Relaxed structures from a DFT study of these cases:
- a 2-atom Cu cluster on β-Si3N4(0001) with 6.0 Si-H and 6.0 NH per nm²
- a single Cu adatom on β-Si3N4(0001) with 6.0 Si-H and 6.0 NH per nm²
- a 3-atom Cu cluster on β-Si3N4(0001) with 6.0 Si-H and 6.0 NH per nm²
- a 4-atom Cu cluster on β-Si3N4(0001) with 6.0 Si-H and 6.0 NH per nm²
- a 5-atom Cu cluster on β-Si3N4(0001) with 6.0 Si-H and 6.0 NH per nm²
- a 6-atom Cu cluster on β-Si3N4(0001) with 6.0 Si-H and 6.0 NH per nm²

They can include metastable forms and reference structures, such as a clean host or a free molecule. Learned potentials proposed many of the starting structures, and made any amorphous part.

A slab (Cu5H36N60Si45, net moment 1 μB), relaxed in r2SCAN+rVV10 with the first 60 atoms held:
146
Lattice="13.1581 0 0 -6.5791 11.3953 0 0 0 26.7" pbc="T T F"
H 10.907 0.976 2
H 6.859 1.36 2
H 1.971 1.461 2
H 4.328 4.775 2
H 0.28 5.159 2
H 8.55 5.26 2
H -2.251 8.573 2
H 6.859 8.957 2
H 1.971 9.058 2
H 4.547 1.866 2.36
H -0.658 2.726 2.36
H 9.269 3.005 2.36
H -2.032 5.664 2.36
H 5.922 6.525 2.36
H 2.69 6.803 2.36
H 4.547 9.463 2.36
H -0.657 10.323 2.36
H -3.889 10.601 2.36
N 8.772 0 3.197
Si 10.487 0.212 3.197
Si 7.731 1.379 3.197
Si 1.52 2.207 3.197
N -0.204 2.392 3.197
N 4.609 2.426 3.197
N 8.752 2.779 3.197
N 2.193 3.798 3.197
Si 3.908 4.011 3.197
Si 1.152 5.177 3.197
Si 8.099 6.006 3.197
N -1.97 6.225 3.197
N 6.376 6.19 3.197
N 2.173 6.577 3.197
N -4.386 7.597 3.197
Si -2.672 7.809 3.197
Si 7.731 8.975 3.197
Si 1.52 9.804 3.197
N -0.204 9.989 3.197
N 4.609 10.023 3.197
N -4.406 10.375 3.197
N 4.386 0 4.649
N 10.985 1.02 4.649
N 1.97 1.372 4.649
N 6.782 1.406 4.649
Si 5.059 1.591 4.649
Si -1.152 2.42 4.649
Si 9.251 3.586 4.649
N -2.193 3.798 4.649
N 4.406 4.818 4.649
N 0.203 5.205 4.649
N 8.549 5.171 4.649
Si -1.52 5.39 4.649
Si 5.427 6.218 4.649
Si 2.672 7.384 4.649
N 4.386 7.597 4.649
N -2.173 8.617 4.649
N 1.97 8.969 4.649
N 6.782 9.003 4.649
Si 5.059 9.188 4.649
Si -1.152 10.017 4.649
Si -3.908 11.183 4.649
N 8.77 0 6.114
Si 10.485 0.201 6.093
Si 7.737 1.387 6.096
Si 1.508 2.21 6.095
N -0.217 2.389 6.099
N 4.618 2.415 6.106
N 8.755 2.793 6.099
N 2.196 3.798 6.126
Si 3.912 3.999 6.1
Si 1.165 5.184 6.087
Si 8.09 6.007 6.097
N -1.962 6.213 6.102
N 6.359 6.179 6.109
N 2.186 6.589 6.104
N 8.771 7.595 6.107
Si -2.67 7.799 6.096
Si 7.741 8.982 6.095
Si 1.508 9.81 6.094
N -0.219 9.988 6.105
N 4.619 10.01 6.107
N -4.4 10.39 6.105
N 10.956 1.022 7.532
N 1.993 1.396 7.533
N 6.788 1.388 7.535
N 0.213 5.178 7.519
N 8.564 5.184 7.54
N -2.202 8.623 7.534
N 1.989 8.991 7.533
N 6.798 8.979 7.537
Si 5.074 1.59 7.572
Si -1.164 2.404 7.561
Si 9.244 3.591 7.568
N 4.374 4.817 7.55
Si -1.509 5.387 7.567
Si 5.421 6.199 7.577
Si 2.675 7.408 7.562
Si 5.086 9.191 7.573
Si -1.162 10.001 7.571
Si -3.913 11.197 7.571
N 4.387 0.001 7.684
N 10.964 3.796 7.662
N 4.397 7.598 7.685
N -0.15 2.351 8.935
N 8.701 2.732 8.944
N -1.952 6.294 8.947
N 2.134 6.542 8.941
Si 10.467 0.25 9.001
Si 7.696 1.348 9.013
Si 1.541 2.163 9.019
N 4.592 2.489 8.959
Si 3.904 4.053 9.034
Si 1.109 5.18 8.985
Si 8.149 6 9.004
N 6.442 6.149 8.965
Si -2.667 7.846 9.015
Si 7.707 8.943 9.014
Si 1.561 9.789 9.013
N -0.144 9.953 8.953
N 4.614 10.095 8.958
N -4.459 10.338 8.954
N -4.377 7.591 9.166
N 2.191 11.392 9.162
N 2.173 3.8 9.256
H 4.545 1.93 9.801
H -0.602 2.657 9.803
H 9.299 2.887 9.77
H -1.93 5.752 9.822
H 5.995 6.497 9.804
H 2.587 6.806 9.807
H 4.592 9.555 9.814
H -0.603 10.244 9.806
H -3.973 10.589 9.806
H 10.94 1.052 10.208
H 2.029 1.351 10.154
H 6.774 1.354 10.17
H 4.373 4.841 10.194
H 0.187 5.213 10.178
H 8.604 5.184 10.215
H -2.205 8.636 10.176
H 2.01 8.984 10.171
H 6.788 8.95 10.174
Cu 9.976 4.444 11.154
Cu 1.241 3.837 11.26
Cu 11.012 2.323 11.492
Cu -0.984 4.278 11.895
Cu 0.029 2.265 12.47

A slab (Cu5H36N60Si45, net moment 1 μB), relaxed in r2SCAN+rVV10 with the first 60 atoms held:
146
Lattice="13.1581 0 0 -6.5791 11.3953 0 0 0 26.7" pbc="T T F"
H 10.907 0.976 2
H 6.859 1.36 2
H 1.971 1.461 2
H 4.328 4.775 2
H 0.28 5.159 2
H 8.55 5.26 2
H -2.251 8.573 2
H 6.859 8.957 2
H 1.971 9.058 2
H 4.547 1.866 2.36
H -0.658 2.726 2.36
H 9.269 3.005 2.36
H -2.032 5.664 2.36
H 5.922 6.525 2.36
H 2.69 6.803 2.36
H 4.547 9.463 2.36
H -0.657 10.323 2.36
H -3.889 10.601 2.36
N 8.772 0 3.197
Si 10.487 0.212 3.197
Si 7.731 1.379 3.197
Si 1.52 2.207 3.197
N -0.204 2.392 3.197
N 4.609 2.426 3.197
N 8.752 2.779 3.197
N 2.193 3.798 3.197
Si 3.908 4.011 3.197
Si 1.152 5.177 3.197
Si 8.099 6.006 3.197
N -1.97 6.225 3.197
N 6.376 6.19 3.197
N 2.173 6.577 3.197
N -4.386 7.597 3.197
Si -2.672 7.809 3.197
Si 7.731 8.975 3.197
Si 1.52 9.804 3.197
N -0.204 9.989 3.197
N 4.609 10.023 3.197
N -4.406 10.375 3.197
N 4.386 0 4.649
N 10.985 1.02 4.649
N 1.97 1.372 4.649
N 6.782 1.406 4.649
Si 5.059 1.591 4.649
Si -1.152 2.42 4.649
Si 9.251 3.586 4.649
N -2.193 3.798 4.649
N 4.406 4.818 4.649
N 0.203 5.205 4.649
N 8.549 5.171 4.649
Si -1.52 5.39 4.649
Si 5.427 6.218 4.649
Si 2.672 7.384 4.649
N 4.386 7.597 4.649
N -2.173 8.617 4.649
N 1.97 8.969 4.649
N 6.782 9.003 4.649
Si 5.059 9.188 4.649
Si -1.152 10.017 4.649
Si -3.908 11.183 4.649
N 8.772 0.003 6.129
Si 10.49 0.201 6.098
Si 7.739 1.389 6.096
Si 1.509 2.21 6.097
N -0.22 2.394 6.107
N 4.617 2.412 6.105
N 8.763 2.792 6.105
N 2.193 3.798 6.117
Si 3.912 3.999 6.097
Si 1.162 5.183 6.094
Si 8.088 6.009 6.096
N -1.959 6.212 6.104
N 6.361 6.189 6.104
N 2.184 6.586 6.101
N -4.385 7.596 6.107
Si -2.669 7.798 6.094
Si 7.74 8.983 6.096
Si 1.506 9.812 6.085
N -0.219 9.993 6.095
N 4.621 10.013 6.104
N -4.397 10.388 6.104
N 10.956 1.021 7.544
N 1.986 1.393 7.535
N 6.796 1.382 7.538
N 4.381 4.819 7.537
N 0.215 5.19 7.543
N 8.561 5.189 7.536
N -2.183 8.611 7.536
N 1.99 8.989 7.51
N 6.796 8.987 7.537
Si 5.076 1.588 7.571
Si -1.162 2.405 7.574
Si 9.243 3.603 7.569
Si -1.503 5.388 7.568
Si 5.419 6.201 7.57
Si 2.676 7.406 7.555
Si 5.082 9.19 7.57
Si -1.161 10.005 7.559
Si -3.916 11.198 7.571
N -2.192 3.801 7.682
N 4.394 7.599 7.673
N -2.193 11.394 7.672
N 2.151 6.535 8.941
N -0.135 9.976 8.925
Si 10.494 0.254 9.028
Si 7.688 1.365 9.021
Si 1.561 2.19 9.015
N -0.145 2.369 8.956
N 4.603 2.482 8.957
N 8.708 2.739 8.954
Si 3.906 4.047 9.018
Si 1.153 5.149 8.995
Si 8.134 5.993 9.013
N 6.431 6.161 8.956
N -1.985 6.286 8.958
Si -2.692 7.849 9.003
Si 7.701 8.951 9.016
Si 1.56 9.764 8.995
N 4.602 10.085 8.957
N -4.456 10.342 8.957
N 2.195 3.795 9.162
N 8.771 7.595 9.159
N 2.193 11.392 9.247
H 4.578 1.931 9.807
H -0.611 2.62 9.817
H 9.184 2.997 9.809
H -2.103 5.722 9.792
H 5.971 6.464 9.806
H 2.615 6.804 9.801
H 4.535 9.527 9.8
H -0.54 10.374 9.779
H -3.945 10.574 9.801
H 2.083 8.914 10.1
H 10.967 1.046 10.183
H 2.002 1.393 10.178
H 6.773 1.383 10.18
H 4.372 4.832 10.179
H 0.211 5.151 10.217
H 8.586 5.192 10.171
H -2.39 8.836 10.151
H 6.784 8.96 10.175
Cu 0.242 6.67 11.019
Cu -1.151 8.553 11.165
Cu 1.733 10.82 11.371
Cu 0.989 8.665 12.013
Cu -0.403 10.532 12.28

A slab (Cu5H36N60Si45, net moment 1 μB), relaxed in r2SCAN+rVV10 with the first 60 atoms held:
146
Lattice="13.1581 0 0 -6.5791 11.3953 0 0 0 26.7" pbc="T T F"
H 10.907 0.976 2
H 6.859 1.36 2
H 1.971 1.461 2
H 4.328 4.775 2
H 0.28 5.159 2
H 8.55 5.26 2
H -2.251 8.573 2
H 6.859 8.957 2
H 1.971 9.058 2
H 4.547 1.866 2.36
H -0.658 2.726 2.36
H 9.269 3.005 2.36
H -2.032 5.664 2.36
H 5.922 6.525 2.36
H 2.69 6.803 2.36
H 4.547 9.463 2.36
H -0.657 10.323 2.36
H -3.889 10.601 2.36
N 8.772 0 3.197
Si 10.487 0.212 3.197
Si 7.731 1.379 3.197
Si 1.52 2.207 3.197
N -0.204 2.392 3.197
N 4.609 2.426 3.197
N 8.752 2.779 3.197
N 2.193 3.798 3.197
Si 3.908 4.011 3.197
Si 1.152 5.177 3.197
Si 8.099 6.006 3.197
N -1.97 6.225 3.197
N 6.376 6.19 3.197
N 2.173 6.577 3.197
N -4.386 7.597 3.197
Si -2.672 7.809 3.197
Si 7.731 8.975 3.197
Si 1.52 9.804 3.197
N -0.204 9.989 3.197
N 4.609 10.023 3.197
N -4.406 10.375 3.197
N 4.386 0 4.649
N 10.985 1.02 4.649
N 1.97 1.372 4.649
N 6.782 1.406 4.649
Si 5.059 1.591 4.649
Si -1.152 2.42 4.649
Si 9.251 3.586 4.649
N -2.193 3.798 4.649
N 4.406 4.818 4.649
N 0.203 5.205 4.649
N 8.549 5.171 4.649
Si -1.52 5.39 4.649
Si 5.427 6.218 4.649
Si 2.672 7.384 4.649
N 4.386 7.597 4.649
N -2.173 8.617 4.649
N 1.97 8.969 4.649
N 6.782 9.003 4.649
Si 5.059 9.188 4.649
Si -1.152 10.017 4.649
Si -3.908 11.183 4.649
N 8.766 0.001 6.106
Si 10.48 0.204 6.09
Si 7.735 1.386 6.094
Si 1.515 2.212 6.094
N -0.213 2.386 6.1
N 4.618 2.416 6.104
N 8.765 2.788 6.111
N 2.193 3.801 6.109
Si 3.909 4.002 6.095
Si 1.159 5.184 6.095
Si 8.086 6.005 6.098
N -1.962 6.214 6.1
N 6.359 6.193 6.106
N 2.177 6.592 6.106
N 8.771 7.592 6.115
Si -2.669 7.8 6.097
Si 7.739 8.981 6.096
Si 1.507 9.808 6.092
N -0.218 9.992 6.105
N 4.617 10.016 6.106
N -4.397 10.386 6.104
N 10.929 1.046 7.529
N 2.01 1.399 7.525
N 6.789 1.386 7.535
N 4.377 4.825 7.535
N 0.209 5.184 7.537
N 8.549 5.179 7.548
N -2.194 8.623 7.534
N 1.985 8.992 7.532
N 6.79 8.983 7.534
Si 5.072 1.593 7.57
Si -1.15 2.404 7.564
Si 9.262 3.607 7.564
Si -1.509 5.396 7.57
Si 5.411 6.208 7.569
Si 2.658 7.402 7.571
Si 5.077 9.189 7.568
Si -1.16 10.005 7.571
Si -3.912 11.2 7.566
N 4.389 0.002 7.681
N -2.184 3.797 7.651
N 4.38 7.601 7.682
N -0.135 2.317 8.936
N -2.005 6.284 8.942
Si 10.481 0.254 8.998
Si 7.692 1.332 9.013
Si 1.567 2.184 9.008
N 4.616 2.501 8.957
N 8.698 2.789 9.038
Si 3.893 4.056 9.011
Si 1.125 5.139 9.001
Si 8.133 6.026 9.01
N 6.426 6.168 8.952
N 2.108 6.543 8.958
Si -2.681 7.853 9.012
Si 7.696 8.962 9.013
Si 1.565 9.8 9.004
N -0.138 9.972 8.953
N 4.615 10.097 8.955
N -4.467 10.354 8.952
N 8.78 0.013 9.124
N 2.188 3.795 9.156
N -4.389 7.616 9.157
H 8.15 3.481 9.557
H 4.56 1.947 9.803
H -0.613 2.491 9.83
H -2.153 5.704 9.783
H 5.968 6.463 9.805
H 2.612 6.775 9.805
H 4.614 9.567 9.816
H -0.608 10.205 9.818
H -3.99 10.612 9.806
H 10.939 1.071 10.187
H 2.025 1.393 10.169
H 6.787 1.395 10.174
H 4.357 4.848 10.171
H 0.188 5.164 10.205
H 8.562 5.215 10.186
H -2.208 8.646 10.167
H 2.02 9.019 10.173
H 6.779 8.974 10.173
Cu 10.079 2.644 10.566
Cu -1.077 4.258 11.046
Cu 9.956 4.463 12.045
Cu 11.332 2.566 12.497
Cu 8.979 2.406 12.707

A slab (Cu5H36N60Si45, net moment 1 μB), relaxed in r2SCAN+rVV10 with the first 60 atoms held:
146
Lattice="13.1581 0 0 -6.5791 11.3953 0 0 0 26.7" pbc="T T F"
H 10.907 0.976 2
H 6.859 1.36 2
H 1.971 1.461 2
H 4.328 4.775 2
H 0.28 5.159 2
H 8.55 5.26 2
H -2.251 8.573 2
H 6.859 8.957 2
H 1.971 9.058 2
H 4.547 1.866 2.36
H -0.658 2.726 2.36
H 9.269 3.005 2.36
H -2.032 5.664 2.36
H 5.922 6.525 2.36
H 2.69 6.803 2.36
H 4.547 9.463 2.36
H -0.657 10.323 2.36
H -3.889 10.601 2.36
N 8.772 0 3.197
Si 10.487 0.212 3.197
Si 7.731 1.379 3.197
Si 1.52 2.207 3.197
N -0.204 2.392 3.197
N 4.609 2.426 3.197
N 8.752 2.779 3.197
N 2.193 3.798 3.197
Si 3.908 4.011 3.197
Si 1.152 5.177 3.197
Si 8.099 6.006 3.197
N -1.97 6.225 3.197
N 6.376 6.19 3.197
N 2.173 6.577 3.197
N -4.386 7.597 3.197
Si -2.672 7.809 3.197
Si 7.731 8.975 3.197
Si 1.52 9.804 3.197
N -0.204 9.989 3.197
N 4.609 10.023 3.197
N -4.406 10.375 3.197
N 4.386 0 4.649
N 10.985 1.02 4.649
N 1.97 1.372 4.649
N 6.782 1.406 4.649
Si 5.059 1.591 4.649
Si -1.152 2.42 4.649
Si 9.251 3.586 4.649
N -2.193 3.798 4.649
N 4.406 4.818 4.649
N 0.203 5.205 4.649
N 8.549 5.171 4.649
Si -1.52 5.39 4.649
Si 5.427 6.218 4.649
Si 2.672 7.384 4.649
N 4.386 7.597 4.649
N -2.173 8.617 4.649
N 1.97 8.969 4.649
N 6.782 9.003 4.649
Si 5.059 9.188 4.649
Si -1.152 10.017 4.649
Si -3.908 11.183 4.649
N 8.773 -0.001 6.111
Si 10.488 0.202 6.095
Si 7.74 1.384 6.095
Si 1.51 2.213 6.092
N -0.218 2.393 6.105
N 4.614 2.414 6.103
N 8.762 2.792 6.105
N 2.192 3.798 6.113
Si 3.91 4.002 6.096
Si 1.16 5.185 6.095
Si 8.088 6.009 6.096
N -1.959 6.213 6.107
N 6.36 6.189 6.104
N 2.18 6.59 6.104
N -4.385 7.597 6.114
Si -2.669 7.799 6.093
Si 7.737 8.981 6.093
Si 1.51 9.806 6.096
N -0.218 9.984 6.098
N 4.616 10.011 6.103
N -4.403 10.388 6.098
N 10.964 1.024 7.534
N 1.988 1.391 7.537
N 6.795 1.38 7.533
N 4.37 4.831 7.533
N 0.216 5.184 7.538
N 8.563 5.191 7.536
N -2.195 8.622 7.537
N 1.986 8.985 7.534
N 6.785 8.97 7.527
Si 5.081 1.588 7.565
Si -1.164 2.406 7.568
Si 9.242 3.601 7.572
Si -1.498 5.392 7.572
Si 5.414 6.205 7.568
Si 2.663 7.399 7.57
Si 5.072 9.187 7.567
Si -1.155 10.009 7.565
Si -3.914 11.19 7.562
N -2.192 3.803 7.689
N 4.384 7.598 7.683
N -2.194 11.393 7.663
N 4.627 2.5 8.939
N -0.136 9.976 8.936
N -4.477 10.332 8.931
Si 10.478 0.256 9.011
Si 7.701 1.345 9.012
Si 1.559 2.211 8.988
N -0.142 2.366 8.954
N 8.696 2.742 8.954
Si 3.91 4.048 9.012
Si 1.125 5.147 9.013
Si 8.133 5.989 9.011
N 6.429 6.157 8.954
N -1.968 6.301 8.962
N 2.12 6.538 8.956
Si -2.702 7.847 8.991
Si 7.688 8.944 9.004
Si 1.563 9.795 9.009
N 4.61 10.091 8.951
N 8.777 0 9.159
N 2.2 3.793 9.166
N 8.765 7.595 9.163
H 4.81 2.052 9.841
H -0.593 2.693 9.798
H 9.183 2.988 9.806
H -2.049 5.739 9.799
H 5.973 6.473 9.8
H 2.606 6.794 9.806
H 4.571 9.541 9.8
H -0.553 10.383 9.779
H -3.954 10.567 9.79
H 10.954 1.044 10.169
H 1.924 1.35 10.202
H 6.783 1.355 10.18
H 4.378 4.822 10.185
H 0.21 5.153 10.175
H 8.584 5.193 10.174
H -2.226 8.646 10.207
H 2.005 8.992 10.174
H 6.776 8.953 10.167
Cu 3.292 0.934 11.124
Cu -2.199 10.101 11.197
Cu 5.292 0.575 12.239
Cu 4.345 2.659 12.326
Cu -0.14 9.992 12.329

A slab (Cu5H36N60Si45, net moment 1 μB), relaxed in r2SCAN+rVV10 with the first 60 atoms held:
146
Lattice="13.1581 0 0 -6.5791 11.3953 0 0 0 26.7" pbc="T T F"
H 10.907 0.976 2
H 6.859 1.36 2
H 1.971 1.461 2
H 4.328 4.775 2
H 0.28 5.159 2
H 8.55 5.26 2
H -2.251 8.573 2
H 6.859 8.957 2
H 1.971 9.058 2
H 4.547 1.866 2.36
H -0.658 2.726 2.36
H 9.269 3.005 2.36
H -2.032 5.664 2.36
H 5.922 6.525 2.36
H 2.69 6.803 2.36
H 4.547 9.463 2.36
H -0.657 10.323 2.36
H -3.889 10.601 2.36
N 8.772 0 3.197
Si 10.487 0.212 3.197
Si 7.731 1.379 3.197
Si 1.52 2.207 3.197
N -0.204 2.392 3.197
N 4.609 2.426 3.197
N 8.752 2.779 3.197
N 2.193 3.798 3.197
Si 3.908 4.011 3.197
Si 1.152 5.177 3.197
Si 8.099 6.006 3.197
N -1.97 6.225 3.197
N 6.376 6.19 3.197
N 2.173 6.577 3.197
N -4.386 7.597 3.197
Si -2.672 7.809 3.197
Si 7.731 8.975 3.197
Si 1.52 9.804 3.197
N -0.204 9.989 3.197
N 4.609 10.023 3.197
N -4.406 10.375 3.197
N 4.386 0 4.649
N 10.985 1.02 4.649
N 1.97 1.372 4.649
N 6.782 1.406 4.649
Si 5.059 1.591 4.649
Si -1.152 2.42 4.649
Si 9.251 3.586 4.649
N -2.193 3.798 4.649
N 4.406 4.818 4.649
N 0.203 5.205 4.649
N 8.549 5.171 4.649
Si -1.52 5.39 4.649
Si 5.427 6.218 4.649
Si 2.672 7.384 4.649
N 4.386 7.597 4.649
N -2.173 8.617 4.649
N 1.97 8.969 4.649
N 6.782 9.003 4.649
Si 5.059 9.188 4.649
Si -1.152 10.017 4.649
Si -3.908 11.183 4.649
N 8.775 -0.001 6.11
Si 10.49 0.203 6.095
Si 7.737 1.381 6.093
Si 1.509 2.21 6.096
N -0.217 2.392 6.099
N 4.613 2.414 6.103
N 8.752 2.79 6.099
N 2.188 3.801 6.116
Si 3.907 4.001 6.096
Si 1.157 5.188 6.098
Si 8.095 6.015 6.09
N -1.968 6.21 6.11
N 6.366 6.188 6.105
N 2.182 6.591 6.106
N -4.384 7.601 6.101
Si -2.668 7.803 6.093
Si 7.74 8.984 6.092
Si 1.511 9.808 6.095
N -0.217 9.986 6.103
N 4.619 10.012 6.105
N -4.396 10.386 6.104
N 10.964 1.026 7.536
N 1.986 1.386 7.533
N 6.785 1.361 7.524
N 4.385 4.822 7.533
N 0.209 5.202 7.547
N 8.599 5.204 7.529
N -2.193 8.621 7.534
N 1.989 8.991 7.534
N 6.794 8.979 7.531
Si 5.076 1.586 7.565
Si -1.152 2.407 7.569
Si 9.236 3.592 7.563
N 10.959 3.791 7.649
Si -1.508 5.369 7.564
Si 5.419 6.203 7.568
Si 2.67 7.404 7.568
Si 5.081 9.192 7.571
Si -1.156 10.005 7.569
Si -3.913 11.196 7.57
N 4.392 7.6 7.682
N -2.193 11.392 7.68
N -0.134 2.394 8.939
N 8.655 2.756 8.935
Si 10.467 0.256 9.001
Si 7.687 1.35 9.006
Si 1.563 2.194 9.01
N 4.62 2.489 8.95
Si 3.913 4.047 9.011
Si 1.152 5.136 9.009
Si 8.139 5.99 8.996
N 6.438 6.149 8.953
N -1.939 6.265 9.036
N 2.128 6.544 8.951
Si -2.693 7.866 9.01
Si 7.705 8.938 9.002
Si 1.566 9.795 9.01
N -0.142 9.947 8.955
N 4.612 10.098 8.958
N -4.453 10.327 8.951
N 8.778 7.583 9.122
N 8.771 0.006 9.154
N 2.211 3.791 9.154
H -1.068 6.392 9.559
H 4.603 1.948 9.804
H -0.561 2.811 9.781
H 9.061 3.073 9.826
H 5.98 6.417 9.815
H 2.612 6.793 9.804
H 4.562 9.546 9.805
H -0.594 10.271 9.802
H -4.015 10.617 9.816
H 10.949 1.064 10.199
H 6.773 1.349 10.165
H 2.012 1.388 10.164
H 4.382 4.834 10.171
H 0.236 5.167 10.19
H 8.61 5.181 10.192
H -2.184 8.618 10.17
H 6.802 8.935 10.171
H 2.019 8.997 10.169
Cu -2.774 5.156 10.563
Cu 10.818 2.633 11.074
Cu -1.068 4.394 11.989
Cu 9.774 4.141 12.539
Cu -2.35 6.262 12.674

A slab (Cu5H36N60Si45, net moment 1 μB), relaxed in r2SCAN+rVV10 with the first 60 atoms held:
146
Lattice="13.1581 0 0 -6.5791 11.3953 0 0 0 26.7" pbc="T T F"
H 10.907 0.976 2
H 6.859 1.36 2
H 1.971 1.461 2
H 4.328 4.775 2
H 0.28 5.159 2
H 8.55 5.26 2
H -2.251 8.573 2
H 6.859 8.957 2
H 1.971 9.058 2
H 4.547 1.866 2.36
H -0.658 2.726 2.36
H 9.269 3.005 2.36
H -2.032 5.664 2.36
H 5.922 6.525 2.36
H 2.69 6.803 2.36
H 4.547 9.463 2.36
H -0.657 10.323 2.36
H -3.889 10.601 2.36
N 8.772 0 3.197
Si 10.487 0.212 3.197
Si 7.731 1.379 3.197
Si 1.52 2.207 3.197
N -0.204 2.392 3.197
N 4.609 2.426 3.197
N 8.752 2.779 3.197
N 2.193 3.798 3.197
Si 3.908 4.011 3.197
Si 1.152 5.177 3.197
Si 8.099 6.006 3.197
N -1.97 6.225 3.197
N 6.376 6.19 3.197
N 2.173 6.577 3.197
N -4.386 7.597 3.197
Si -2.672 7.809 3.197
Si 7.731 8.975 3.197
Si 1.52 9.804 3.197
N -0.204 9.989 3.197
N 4.609 10.023 3.197
N -4.406 10.375 3.197
N 4.386 0 4.649
N 10.985 1.02 4.649
N 1.97 1.372 4.649
N 6.782 1.406 4.649
Si 5.059 1.591 4.649
Si -1.152 2.42 4.649
Si 9.251 3.586 4.649
N -2.193 3.798 4.649
N 4.406 4.818 4.649
N 0.203 5.205 4.649
N 8.549 5.171 4.649
Si -1.52 5.39 4.649
Si 5.427 6.218 4.649
Si 2.672 7.384 4.649
N 4.386 7.597 4.649
N -2.173 8.617 4.649
N 1.97 8.969 4.649
N 6.782 9.003 4.649
Si 5.059 9.188 4.649
Si -1.152 10.017 4.649
Si -3.908 11.183 4.649
N 8.784 0.003 6.117
Si 10.502 0.205 6.119
Si 7.742 1.382 6.094
Si 1.503 2.211 6.095
N -0.222 2.391 6.098
N 4.616 2.411 6.106
N 8.758 2.791 6.102
N 2.191 3.796 6.116
Si 3.908 3.997 6.095
Si 1.156 5.183 6.096
Si 8.091 6.017 6.091
N -1.965 6.213 6.103
N 6.363 6.196 6.101
N 2.177 6.587 6.099
N -4.386 7.607 6.113
Si -2.666 7.8 6.096
Si 7.741 8.99 6.091
Si 1.516 9.813 6.093
N -0.213 9.989 6.101
N 4.618 10.007 6.098
N -4.4 10.396 6.105
N 1.971 1.388 7.548
N 6.798 1.365 7.531
N 4.391 4.811 7.534
N 0.212 5.198 7.535
N 8.561 5.205 7.53
N -2.187 8.616 7.537
N 1.988 8.991 7.532
N 6.787 9.004 7.538
Si 5.067 9.154 7.537
N 11.013 0.99 7.585
Si 5.089 1.589 7.569
Si -1.169 2.418 7.561
Si 9.224 3.612 7.565
Si -1.506 5.387 7.569
Si 5.42 6.192 7.564
Si 2.653 7.395 7.562
Si -1.155 10.002 7.567
Si -3.903 11.205 7.563
N 4.393 0.001 7.674
N 10.948 3.8 7.664
N 4.379 7.577 7.656
N -0.124 2.504 8.911
N 8.631 2.785 8.943
N 6.432 6.18 8.949
N -4.418 10.323 8.941
Si 7.711 1.345 9.009
Si 1.56 2.24 8.997
N 4.617 2.486 8.954
Si 3.921 4.051 9.017
Si 1.122 5.152 9.015
Si 8.136 5.997 9.011
N -1.982 6.28 8.956
N 2.121 6.545 8.952
Si -2.673 7.846 9.014
Si 7.726 8.95 8.991
Si 1.564 9.81 9.003
N -0.138 9.972 8.953
N 4.534 9.983 8.96
Si 10.527 0.262 9.11
N 8.803 0.006 9.162
N 2.219 3.813 9.17
N -4.385 7.6 9.16
H 4.031 9.342 9.57
H -0.551 2.897 9.749
H 4.656 1.961 9.818
H 9.103 3.05 9.799
H -2.017 5.728 9.804
H 5.965 6.448 9.806
H 2.619 6.782 9.8
H -0.593 10.287 9.8
H -3.912 10.538 9.79
H 6.79 1.336 10.167
H 2.093 1.391 10.188
H 10.433 1.754 10.203
H 4.404 4.835 10.174
H 0.214 5.164 10.179
H 8.578 5.203 10.175
H -2.205 8.633 10.174
H 6.818 8.926 10.234
H 2.025 9 10.156
Cu 6.011 10.4 10.389
Cu 0.729 0.957 11.047
Cu 11.531 1.063 10.955
Cu -0.528 2.244 12.63
Cu 5.94 11.221 12.644
